Relaxed structures: Cd3BiPAs2

In Cd3BiPAs2, every P atom was replaced by N or Sb. Each began in the structure of Cd3BiPAs2, and the atoms and the lattice relaxed within its symmetry.

Cd3BiPAs2 (P-6m2), unstable to distortion according to a learned potential, relaxed in LDA (VASP):
{"group": "P-6m2", "cell": {"a": 4.616, "c": 10.975}, "sites": [["As", "2i", "2/3", "1/3", 0.2733], ["Bi", "1e", "2/3", "1/3", 0], ["Cd", "1f", "2/3", "1/3", 0.5], ["Cd", "2g", 0, 0, 0.2479], ["P", "1a", 0, 0, 0]]}

Cd3BiNAs2 (P-6m2), unstable to distortion according to a learned potential, relaxed in LDA (VASP):
{"group": "P-6m2", "cell": {"a": 4.307, "c": 10.999}, "sites": [["As", "2i", "2/3", "1/3", 0.2739], ["Bi", "1e", "2/3", "1/3", 0], ["Cd", "1f", "2/3", "1/3", 0.5], ["Cd", "2g", 0, 0, 0.2145], ["N", "1a", 0, 0, 0]]}

Cd3BiSbAs2 (P-6m2), unstable to distortion according to a learned potential, relaxed in LDA (VASP):
{"group": "P-6m2", "cell": {"a": 4.855, "c": 11.063}, "sites": [["As", "2i", "2/3", "1/3", 0.2745], ["Bi", "1e", "2/3", "1/3", 0], ["Cd", "1f", "2/3", "1/3", 0.5], ["Cd", "2g", 0, 0, 0.2667], ["Sb", "1a", 0, 0, 0]]}
